Relaxed structures: amorphous As27Si14S59

A learned potential made each cell by melting and quenching, and set its density. DFT then relaxed only the atoms.

A cell of the glass (As22S48Si11), relaxed in r2SCAN-D3:
81
Lattice="13.3495 0 0 0 13.3495 0 0 0 13.3495" pbc="T T T"
S 11.851 1.508 0.003
S 3.643 9.075 0.165
S 3.315 5.547 0.501
Si 0.225 2.584 0.649
S 13.264 4.691 0.749
As 2.153 7.499 0.708
S 6.471 10.444 0.931
S 4.807 2.24 1.28
S 7.565 3.927 1.325
S 9.237 8.929 1.845
S 12.727 9.082 1.847
As 5.087 8.921 1.875
S 7.957 13.321 1.874
Si 11.823 1.051 2.113
S 0.457 1.684 2.572
Si 6.707 11.749 2.571
S 11.299 12.422 2.638
Si 6.055 3.27 2.683
S 1.954 10.901 2.68
S 10.795 6.175 2.835
Si 11.016 8.309 2.833
S 2.281 7.442 2.979
S 10.336 2.127 3.181
S 4.809 12.446 3.236
As 9.473 0.077 3.607
As 0.864 9.128 3.568
As 3.921 10.42 3.683
S 5.073 4.819 3.761
Si 8.694 9.146 3.906
S 6.667 2.059 4.324
S 12.005 5.635 4.427
S 7.549 10.885 4.379
S 7.415 7.734 4.814
S 10.663 9.099 4.792
As 8.514 5.738 5.002
S 3.37 2.028 5.254
As 5.207 3.372 5.54
As 1.852 3.398 6.25
As 10.679 5.997 6.299
S 10.348 3.742 6.762
S 7.366 5.433 6.947
S 3.221 4.894 7.316
S 5.145 9.927 7.277
As 8.198 3.374 7.357
S 12.191 13.224 7.381
As 10.011 0.579 7.55
S 6.996 12.766 7.955
As 1.929 1.935 8.271
As 9.004 11.742 8.28
As 3.651 8.623 8.367
S 9.871 8.283 8.495
Si 5.86 11.183 8.846
S 5.253 2.308 8.902
S 1.231 11.219 8.889
As 7.089 8.048 9.137
As 3.446 3.689 9.243
S 0.056 2.609 9.378
As 12.557 0.566 9.466
S 8.417 3.584 9.638
S 4.86 7.324 9.706
S 4.283 12.12 9.888
S 0.157 8.292 9.988
As 10.162 1.033 10.051
As 11.924 9.923 10.249
S 7.038 10.079 10.226
As 2.927 10.316 10.158
Si 9.886 7.427 10.361
Si 6.565 2.924 10.48
S 9.407 12.302 10.454
S 11.136 5.703 10.644
As 0.888 12.469 10.72
S 7.889 6.923 10.928
S 1.257 5.526 10.97
As 12.829 6.869 11.619
S 5.624 4.35 11.754
S 10.626 8.901 11.803
S 12.886 11.224 11.945
S 7.05 1.459 11.974
S 1.922 2.518 12.715
Si 1.661 4.643 12.859
Si 6.263 2.974 13.269

A cell of the glass (As22S47Si11), relaxed in r2SCAN-D3:
80
Lattice="13.2924 0 0 0 13.2924 0 0 0 13.2924" pbc="T T T"
S 7.17 0.04 0.238
As 2.603 0.657 0.192
As 5.091 5.1 0.261
S 9.626 8.432 0.329
S 6.17 7.139 0.389
Si 4.201 7.9 0.716
As 10.313 6.299 0.786
S 10.458 1.689 0.977
S 10.15 11.577 0.975
S 2.607 2.753 1.137
S 3.165 6.073 1.076
Si 8.167 12.013 1.604
S 7.176 10.136 1.735
S 1.519 12.823 1.799
Si 10.403 13.277 2.256
S 3.863 9.251 2.366
As 0.3 1.266 2.613
S 11.283 6.893 2.737
Si 5.5 10.481 2.98
S 4.885 12.533 3.163
S 8.583 13.107 3.386
S 9.621 3.783 3.506
S 6.041 4.208 3.644
S 12.008 13.178 3.602
Si 10.354 5.661 4.212
S 1.468 1.488 4.55
Si 7.906 4.424 4.607
As 0.154 4.543 4.553
As 3.19 5.331 5.014
S 8.501 6.432 4.996
S 5.945 10.154 5.051
S 4.817 7.005 5.206
Si 4.673 11.862 5.185
As 5.517 2.713 5.361
S 2.631 11.483 5.644
As 13.06 2.511 5.655
S 11.777 5.552 5.752
S 10.273 10.765 5.801
S 1.738 6.694 6.034
As 11.411 8.832 6.175
As 10.149 1.299 6.343
S 7.581 3.155 6.32
As 3.479 8.093 6.61
S 5.171 13.127 6.821
As 4.003 3.914 6.95
S 11.885 13.217 7.191
S 8.601 13.209 7.387
As 3.106 12.551 7.585
S 13.077 9.331 7.705
As 10.168 11.681 7.846
S 0.706 2.507 7.856
As 5.595 5.633 7.87
S 10.128 7.986 7.855
S 10.517 2.799 8.013
S 4.044 7.077 8.61
S 5.911 10.335 8.66
As 12.276 1.624 8.898
As 3.698 10.52 9.007
Si 11.862 8.223 9.065
S 12.793 6.341 9.522
S 6.029 4.777 9.969
As 6.293 9.046 10.482
As 9.037 3.148 10.614
S 9.442 6.514 10.742
S 8.363 9.997 10.783
S 3.87 11.865 10.847
S 11.585 9.346 10.864
S 9.317 0.93 10.965
S 3.343 3.145 11.052
S 11.271 3.632 11.148
Si 11.444 5.756 11.069
As 4.189 5.261 11.167
Si 9.708 8.517 11.511
S 0.82 1.287 12.178
As 4.936 10.448 12.168
S 3.374 8.774 12.256
As 1.582 3.4 12.446
S 7.997 3.349 12.672
S 12.284 6.348 12.932
Si 8.75 1.39 12.982

A cell of the glass (As22S48Si12), relaxed in r2SCAN-D3:
82
Lattice="13.4001 0 0 0 13.4001 0 0 0 13.4001" pbc="T T T"
Si 10.561 10.314 0.032
S 8.553 11.112 0.122
As 6.618 8.312 0.354
S 3.659 3.132 0.461
S 8.113 6.535 0.466
S 2.445 13.281 0.648
S 0.013 3.548 0.725
S 12.035 11.539 0.998
As 10.45 1.324 1.096
S 9.753 3.434 1.129
S 0.791 8.52 1.173
S 10.763 8.548 1.152
As 3.648 11.621 1.611
S 5.691 12.68 1.604
Si 12.52 9.617 1.864
As 2.876 1.643 2.004
S 4.951 6.176 2.172
S 9.113 0.115 2.428
As 5.351 1.261 2.525
As 12.52 1.506 2.563
As 10.06 4.426 3.118
S 1.874 4.97 3.361
As 0.693 7.697 3.353
Si 3.429 6.218 3.732
S 6.273 8.795 3.829
As 6.39 6.44 3.869
S 12.871 9.697 3.918
S 2.763 8.261 4.035
As 12.12 3.352 4.068
As 8.348 3.229 4.441
As 9.166 0.875 4.506
S 1.814 13.068 4.563
S 11.468 1.21 4.689
S 5.155 1.026 4.778
As 4 12.517 5.12
S 9.334 9.897 5.347
S 4.816 5.845 5.357
S 10.951 6.688 5.368
Si 7.318 9.194 5.601
S 9.28 3.68 6.444
Si 9.731 8.095 6.4
S 7.725 7.408 6.709
S 0.543 7.457 6.686
S 6.123 10.582 6.701
Si 1.525 13.133 6.659
S 0.185 11.595 7.295
S 3.551 12.984 7.312
As 12.01 6.488 7.385
S 0.557 1.424 7.545
S 10.682 0.209 7.719
As 7.954 2.31 7.74
S 10.824 8.262 8.199
Si 12.706 13.271 8.293
S 6.293 3.712 8.414
Si 1.533 6.937 8.486
As 3.33 9.909 8.481
S 3.511 7.586 8.587
As 7.174 10.332 8.713
As 9.895 11.792 8.828
S 1.528 4.842 8.922
S 7.786 12.42 9.304
S 9.111 2.681 9.653
Si 7.562 4.091 10.076
S 0.309 7.627 10.128
As 5.185 9.854 10.084
S 8.252 6.091 10.306
S 2.188 10.71 10.306
S 12.836 13.139 10.415
Si 0.646 5.613 10.712
S 12.115 4.806 11.124
As 10.809 12.365 11.063
As 3.984 11.625 11.337
S 1.272 2.351 11.403
S 11.107 10.131 11.375
S 6.614 3.83 11.968
As 12.567 2.812 12.092
Si 7.116 5.901 12.118
S 5.445 7.202 12.168
S 7.683 9.726 12.249
S 2.032 5.675 12.336
Si 1.841 3.672 12.982
S 3.937 10.293 13.223

A cell of the glass (As22S48Si11), relaxed in r2SCAN-D3:
81
Lattice="13.3495 0 0 0 13.3495 0 0 0 13.3495" pbc="T T T"
Si 7.285 3.889 0.493
S 2.953 9.666 0.477
As 10.952 10.872 0.717
As 12.319 13.028 0.803
Si 0.873 4.425 0.904
S 6.478 9.434 0.907
S 7.919 12.848 1.207
As 5.671 13.346 1.171
S 5.597 4.542 1.612
Si 4.591 9.84 1.817
S 0.621 11.984 1.872
S 1.471 2.73 2.049
S 0.941 6.294 1.953
As 12.819 9.989 2.026
S 8.622 3.447 2.095
S 10.789 6.989 2.175
S 4.73 11.822 2.62
Si 7.175 4.688 3.093
Si 12.507 6.113 3.079
S 7.579 6.765 3.114
S 11.913 4.065 3.388
S 4.114 8.561 3.44
Si 0.439 3.162 3.876
As 9.624 6.88 4.146
S 4.052 1.954 4.243
As 6.315 1.801 4.275
S 9.376 9.113 4.446
S 10.55 12.822 4.518
As 5.908 9.272 4.71
S 0.115 1.265 4.783
S 12.804 7.164 4.897
S 6.807 3.945 5.013
S 1.668 4.432 5.061
As 11.301 1.436 5.463
Si 0.136 5.5 6.106
S 6.31 0.729 6.248
S 4.871 10.658 6.165
Si 4.258 1.417 6.288
S 5.993 7.661 6.322
Si 9.821 9.443 6.5
Si 10.622 12.059 6.497
S 11.789 10.252 6.782
S 2.889 13.261 6.826
S 11.921 4.392 6.919
S 8.724 11.206 7.024
S 11.352 0.409 7.521
S 4.112 3.053 7.63
S 9.407 7.699 7.649
S 1.052 6.463 7.761
As 5.648 9.338 7.831
S 3.763 8.54 8.833
As 3.889 12.923 8.823
As 12.67 5.646 8.935
As 5.128 1.802 9.242
As 11.009 8.096 9.224
S 0.033 3.748 9.915
As 2.115 0.78 10.044
S 9.15 3.207 10.011
As 8.284 5.2 10.546
S 10.029 9.805 10.455
As 3.904 9.949 10.595
S 1.733 10.667 10.578
S 10.285 6.555 10.814
S 8.768 0.021 11.03
S 3.716 2.116 10.97
S 0.243 6.91 10.98
S 7.03 8.348 11.063
Si 0.391 4.943 11.637
As 9.124 8.409 11.936
As 1.874 12.53 11.942
As 8.982 2.032 11.996
S 13.071 13.17 11.99
As 3.535 8.151 12.259
S 5.511 12.454 12.444
S 6.752 2.403 12.464
As 7.727 11.912 12.508
S 2.248 4.572 12.657
S 8.526 5.315 12.813
As 5.937 7.658 12.966
S 12.397 4.255 13.188
S 12.514 9.531 13.214

A cell of the glass (As22S48Si11), relaxed in r2SCAN-D3:
81
Lattice="13.3495 0 0 0 13.3495 0 0 0 13.3495" pbc="T T T"
S 4.404 0.781 0.099
S 8.69 6.721 0.156
S 2.277 6.194 0.818
As 0.739 13.265 0.781
As 10.832 2.267 1.005
As 1.173 9.83 1.093
Si 4.335 2.643 1.157
S 3.31 10.598 1.281
S 11.483 8.402 1.415
S 11.909 0.259 1.811
S 2.334 2.821 1.868
As 7.915 9.81 2.001
As 9.955 6.888 2.085
Si 2.008 4.875 2.459
S 9.206 11.582 2.51
S 5.844 2.724 2.65
S 5.778 12.539 2.627
S 9.48 2.291 2.779
S 0.626 10.747 3.09
S 0.061 4.848 3.347
S 8.67 8.188 3.402
As 2.892 11.174 3.43
Si 5.466 0.944 3.818
As 7.387 11.398 3.813
As 12.572 0.85 3.957
S 3.124 5.432 4.176
As 10.951 2.667 4.463
S 3.559 9.223 4.452
S 3.588 1.063 4.788
Si 1.224 5.075 5.151
As 10.48 0.386 5.262
S 6.787 0.958 5.478
As 6.806 4.046 6.033
S 6.545 6.279 6.423
Si 3.69 9.986 6.441
S 1.19 3.417 6.504
S 0.536 6.569 6.459
As 4.841 1.258 6.713
S 5.464 11.144 6.747
S 2.211 11.539 6.651
As 7.19 9.681 6.78
As 10.444 10.472 6.823
S 4.891 3.479 7.099
S 11.442 0.838 7.237
S 8.481 11.406 7.417
S 8.319 3.062 7.466
S 3.582 8.3 7.716
Si 0.849 5 7.954
As 11.925 12.104 8.006
S 9.518 6.176 8.259
Si 7.437 6.702 8.314
S 10.956 9.073 8.469
Si 2.025 11.528 8.793
S 7.005 8.697 8.852
Si 8.623 4.429 9.062
S 2.634 5.361 9.106
S 1.139 0.05 9.26
S 12.775 4.876 9.434
S 0.972 9.786 9.388
Si 3.027 9.162 9.636
S 6.81 5.304 9.82
S 3.871 11.151 9.811
S 10.723 12.268 9.912
S 3.452 1.984 10.357
S 9.802 3.384 10.496
As 1.308 6.541 10.507
As 11.218 10.162 10.522
S 6.788 1.717 10.904
S 3.318 7.887 11.234
As 2.219 0.284 11.253
As 9.841 7.411 11.737
S 9.336 9.652 11.682
Si 4.934 2.135 11.867
As 8.251 2.996 12.109
S 0.473 1.311 12.374
As 1.202 4.974 12.51
As 12.144 7.635 12.773
S 4.907 3.985 12.946
S 9.368 1.198 13.025
S 12.38 5.41 13.035
S 0.247 11.401 13.013

A cell of the glass (As22S48Si12), relaxed in r2SCAN-D3:
82
Lattice="13.4001 0 0 0 13.4001 0 0 0 13.4001" pbc="T T T"
S 4.665 12.784 0.141
Si 12.592 5.661 0.323
S 3.917 9.332 0.326
As 2.9 11.394 0.41
S 1.29 5.377 0.506
S 10.521 9.801 0.703
S 3.733 3.095 0.9
Si 11.949 8.259 0.861
S 9.612 13.301 1.112
As 1.52 3.188 1.235
As 12.273 11.183 1.211
As 6.325 6.912 1.371
S 0.199 9.389 1.63
S 11.585 6.483 2.014
S 8.15 7.943 2.242
Si 5.339 12.919 2.157
S 6.488 1.317 2.255
S 6.481 4.839 2.36
S 6.887 11.493 2.57
Si 8.019 13.275 2.573
S 11.929 1.803 2.669
Si 10.729 0.058 2.93
S 11.837 11.698 3.387
S 3.699 12.693 3.463
S 3.124 5.15 3.79
Si 5.231 5.367 4.002
S 9.154 0.303 4.317
S 13.395 4.184 4.269
As 7.887 7.024 4.304
S 5.612 7.386 4.522
Si 12.771 2.164 4.588
S 1.001 0.916 5.135
As 4.25 0.564 5.326
S 8.653 8.839 5.382
S 5.568 3.996 5.591
As 3.318 4.148 5.835
S 10.575 5.053 5.844
Si 12.684 5.149 6.028
S 0.19 7.066 6.018
S 6.269 0.031 6.058
S 11.516 1.741 6.255
As 13.056 0.158 6.816
S 4.415 10.665 6.863
As 2.984 12.381 6.886
S 9.262 11.884 7.231
S 3.343 5.947 7.314
Si 8.585 8.131 7.407
S 7.867 6.125 7.552
S 8.854 2.923 7.727
Si 1.271 6.205 7.668
S 0.173 4.346 7.803
As 5.846 12.112 7.912
As 9.781 4.988 7.999
S 10.445 8.664 8.312
S 7.311 9.332 8.627
Si 9.195 10.409 8.663
S 4.001 13.284 8.678
As 0.473 1.043 9.129
S 5.579 3.106 9.142
As 2.03 9.198 9.236
As 9.732 13.337 9.344
Si 7.638 2.701 9.467
S 0.911 7.185 9.496
S 12.742 12.629 9.866
S 7.608 0.643 9.981
S 12.135 2.373 10.024
As 5.288 5.096 10.208
S 3.988 8.766 10.217
S 9.616 11.404 10.516
S 8.505 3.991 10.928
S 3.276 4.589 11.115
As 11.519 0.522 11.326
As 0.057 3.752 11.44
As 1.035 9.861 11.48
S 2.331 11.682 11.663
As 3.637 2.561 12.079
As 6.65 4.42 12.199
As 2.838 8.21 12.15
S 12.36 7.31 12.389
As 1.25 1.888 12.504
S 7.318 6.495 12.745
S 11.773 3.837 12.986
